Relaxed structures: P-3m1 ZrTe2(0001) on R-3c Al2O3(0001)

4 cells of ZrTe2(0001) on 3 of Al2O3(0001), with [2-1-10] along [10-10]; the film is strained by +3.1% and +3.1% in the plane and −3.1% along its normal. The learned potential PET-MAD placed the film on the substrate, for up to three pairs of terminations. DFT then relaxed up to 6 Å on each side of the interface, with the rest of the substrate held and the rest of the film rigid, and the same atoms of each slab alone.

The interface (48 Al, 72 O, 16 Te and 8 Zr atoms), relaxed in r2SCAN+rVV10:
144
Lattice="0 8.2256 0 -7.1236 -4.1128 0 0 0 43.2" pbc="T T F"
Al -2.374 -1.37 7.371
Al -4.748 2.742 7.371
Al 0.001 2.742 7.371
O -6.32 -2.845 7.564
O -4.053 -1.332 7.563
O -6.249 0.062 7.564
O -1.5 0.062 7.564
O -3.945 1.268 7.564
O -6.427 2.781 7.563
O -1.678 2.781 7.563
O -3.874 4.175 7.564
O -1.571 5.381 7.564
Al -2.374 1.37 8.446
Al -4.749 5.483 8.446
Al 0 5.483 8.446
Al -4.749 0 8.71
Al 0 0 8.71
Al -2.374 4.112 8.71
O -5.489 -1.463 9.71
O -3.112 0.089 9.71
O -5.646 1.371 9.711
O -0.896 1.371 9.711
O -3.115 2.649 9.71
O -5.486 4.202 9.71
O -0.737 4.202 9.71
O -3.271 5.484 9.711
O -0.74 6.762 9.71
Al -4.749 2.741 10.585
Al 0 2.741 10.585
Al -2.374 6.854 10.585
Al -4.749 -2.742 11.042
Al -2.375 1.371 11.042
Al 0 5.484 11.042
O -6.396 -2.631 11.888
O -3.829 -1.371 11.888
O -6.396 -0.111 11.888
O -1.647 -0.111 11.888
O -4.022 1.482 11.888
O -6.203 2.742 11.888
O -1.454 2.742 11.888
O -4.022 4.001 11.888
O -1.647 5.595 11.888
Al -4.749 0 12.726
Al 0 0 12.726
Al -2.374 4.113 12.726
Al -2.374 -1.371 13.208
Al -4.749 2.742 13.208
Al 0 2.742 13.208
O -5.476 -1.259 14.046
O -3.295 0 14.046
O -5.476 1.26 14.046
O -0.727 1.259 14.046
O -3.102 2.853 14.046
O -5.669 4.113 14.046
O -0.92 4.113 14.046
O -3.102 5.372 14.046
O -0.727 6.966 14.046
Al -4.749 -2.742 14.884
Al -2.374 1.371 14.884
Al 0 5.484 14.884
Al -4.749 0 15.367
Al 0 0 15.367
Al -2.374 4.113 15.367
O -6.203 -2.742 16.205
O -4.022 -1.482 16.205
O -6.396 0.111 16.205
O -1.647 0.111 16.205
O -3.829 1.371 16.205
O -6.396 2.63 16.205
O -1.647 2.631 16.205
O -4.022 4.224 16.205
O -1.454 5.484 16.205
Al -2.374 -1.371 17.043
Al -4.749 2.742 17.043
Al 0 2.742 17.043
Al -4.749 -2.742 17.526
Al -2.374 1.371 17.526
Al 0 5.484 17.526
O -5.669 -1.371 18.364
O -3.102 -0.111 18.364
O -5.476 1.482 18.364
O -0.727 1.482 18.364
O -3.295 2.742 18.364
O -5.476 4.001 18.364
O -0.727 4.001 18.364
O -3.102 5.595 18.364
O -0.92 6.855 18.364
Al -4.747 0.002 19.207
Al -0.001 0 19.205
Al -2.375 4.11 19.206
Al -7.12 -1.37 19.672
Al -4.751 2.745 19.675
Al -2.376 6.851 19.67
O -6.38 -2.838 20.539
O -4.013 -1.282 20.545
O -6.224 0.004 20.549
O -1.474 -0.003 20.53
O -4.014 1.273 20.528
O -6.39 2.831 20.545
O -1.637 2.839 20.528
O -3.849 4.122 20.538
O -1.633 5.392 20.552
Al -2.376 1.372 21.511
Al -4.75 5.482 21.544
Al -7.12 1.371 21.551
Al -4.755 0.008 21.803
Al -7.122 4.105 21.797
Al -2.368 4.111 21.799
O -5.444 -1.403 22.702
O -3.177 0.11 22.665
O -5.611 1.324 22.707
O -0.88 1.306 22.652
O -3.067 2.696 22.658
O -5.56 4.212 22.699
O -0.798 4.2 22.703
O -3.244 5.411 22.705
O -0.707 6.817 22.702
Al -7.122 -1.391 22.941
Al -2.39 -1.366 22.904
Al -4.732 2.756 22.966
Te -3.693 -0.691 25.796
Te -0.102 1.398 25.791
Te -3.705 3.45 25.792
Te -0.121 5.496 25.793
Zr -4.872 -2.721 27.541
Zr -1.305 -0.677 27.485
Zr -4.88 1.387 27.498
Zr -1.301 3.453 27.503
Te -6.059 -0.661 29.226
Te -2.492 1.396 29.207
Te -6.06 3.447 29.223
Te -2.486 5.507 29.218
Te -3.668 -0.668 32.42
Te -0.106 1.388 32.42
Te -3.668 3.445 32.42
Te -0.106 5.501 32.42
Zr -4.859 -2.736 34.12
Zr -1.297 -0.68 34.12
Zr -4.859 1.376 34.12
Zr -1.297 3.433 34.12
Te -6.042 -0.671 35.825
Te -2.48 1.386 35.825
Te -6.042 3.442 35.825
Te -2.48 5.499 35.825

The strained slab of P-3m1 ZrTe2(0001) alone (16 Te and 8 Zr atoms), relaxed in r2SCAN+rVV10:
24
Lattice="0 8.2256 0 -7.1236 -4.1128 0 0 0 23.04" pbc="T T F"
Te -3.673 -0.685 6.523
Te -0.112 1.372 6.523
Te -3.673 3.428 6.523
Te -0.112 5.485 6.523
Zr -4.858 -2.746 8.229
Zr -1.296 -0.689 8.229
Zr -4.858 1.367 8.229
Zr -1.296 3.424 8.229
Te -6.047 -0.684 9.933
Te -2.485 1.372 9.933
Te -6.047 3.428 9.933
Te -2.485 5.485 9.933
Te -3.658 -0.672 13.112
Te -0.096 1.384 13.112
Te -3.658 3.44 13.112
Te -0.096 5.497 13.112
Zr -4.849 -2.741 14.812
Zr -1.288 -0.684 14.812
Zr -4.849 1.372 14.812
Zr -1.288 3.428 14.812
Te -6.033 -0.675 16.517
Te -2.471 1.382 16.517
Te -6.033 3.438 16.517
Te -2.471 5.494 16.517
